Relaxed point defects in Zr5N6 (C2/m)

Each is one defect in a periodic cell, named by the atoms that it adds and removes. Nearby atoms may have rearranged, and its site needn't be the most stable one. Unless it was free, the lattice is the bulk crystal's, which may come from another functional.

One interstitial I atom (IN36Zr30), relaxed in r2SCAN with the lattice free:
67
Lattice="-0.0117 -9.7397 0.0471 -6.5929 -4.8522 -5.2399 3.743 0.0557 -10.5733" pbc="T T T"
Zr -2.842 -11.254 -15.764
N -1.95 -6.547 -14.554
N -2.091 -12.872 -14.491
N -1.764 -9.721 -14.544
Zr -0.937 -8.11 -13.232
Zr -3.693 -6.505 -13.165
Zr -3.775 -12.965 -13.112
Zr -1.102 -11.344 -13.148
N -0.147 -9.735 -11.804
N -2.74 -8.003 -11.826
N 0.051 -6.565 -11.8
N -2.918 -4.843 -11.802
N -2.823 -11.444 -11.743
N 0.011 -3.193 -11.734
Zr -1.977 -9.705 -10.591
Zr 0.941 -8.145 -10.616
Zr 0.914 -4.849 -10.554
Zr 0.957 -1.604 -10.619
Zr 3.727 0.036 -10.579
Zr -1.887 -6.435 -10.508
Zr -4.67 -4.907 -10.467
Zr -1.892 -3.287 -10.477
Zr 3.726 -3.31 -10.532
N -3.823 -12.854 -9.253
N -3.696 -9.698 -9.305
N 1.781 -6.589 -9.287
N -3.836 -6.541 -9.3
N -0.853 -4.862 -9.266
N 1.838 -3.151 -9.31
N -0.971 -11.347 -9.2
N 1.877 -9.74 -9.182
N -0.963 -8.118 -9.237
Zr -2.897 -8.043 -7.974
Zr -0.059 -9.772 -7.851
Zr -0.019 -6.399 -7.901
Zr -5.623 -12.853 -7.827
Zr -2.797 -11.418 -7.805
Zr -0.067 -3.269 -7.834
N -1.967 -9.642 -6.748
N 1.057 -1.606 -6.682
N 0.915 -8.113 -6.58
N 0.854 -4.875 -6.565
N -1.888 -3.229 -6.585
N -4.651 -11.433 -6.46
N -4.656 -8.029 -6.531
N -1.831 -6.606 -6.539
N -4.834 -4.863 -6.479
Zr -3.795 -9.683 -5.443
Zr -0.989 -8.143 -5.313
Zr 1.818 -6.421 -5.27
Zr -3.661 -3.357 -5.344
Zr 1.746 -3.282 -5.294
Zr -3.791 -6.401 -5.237
Zr -0.929 -4.803 -5.236
N -2.937 -7.925 -4.002
N -0.061 -6.602 -4.009
N -2.755 -4.924 -4.004
N 0.329 -9.533 -3.865
N 0.039 -3.367 -3.941
N -3.205 -11.767 -3.773
I -1.59 -10.434 -3.66
Zr 0.916 -1.774 -2.668
Zr -1.876 -6.517 -2.638
Zr -1.808 -3.391 -2.627
N -1.072 -4.93 -1.255
N -0.898 -8.069 -1.237
N -0.886 -1.794 -1.158
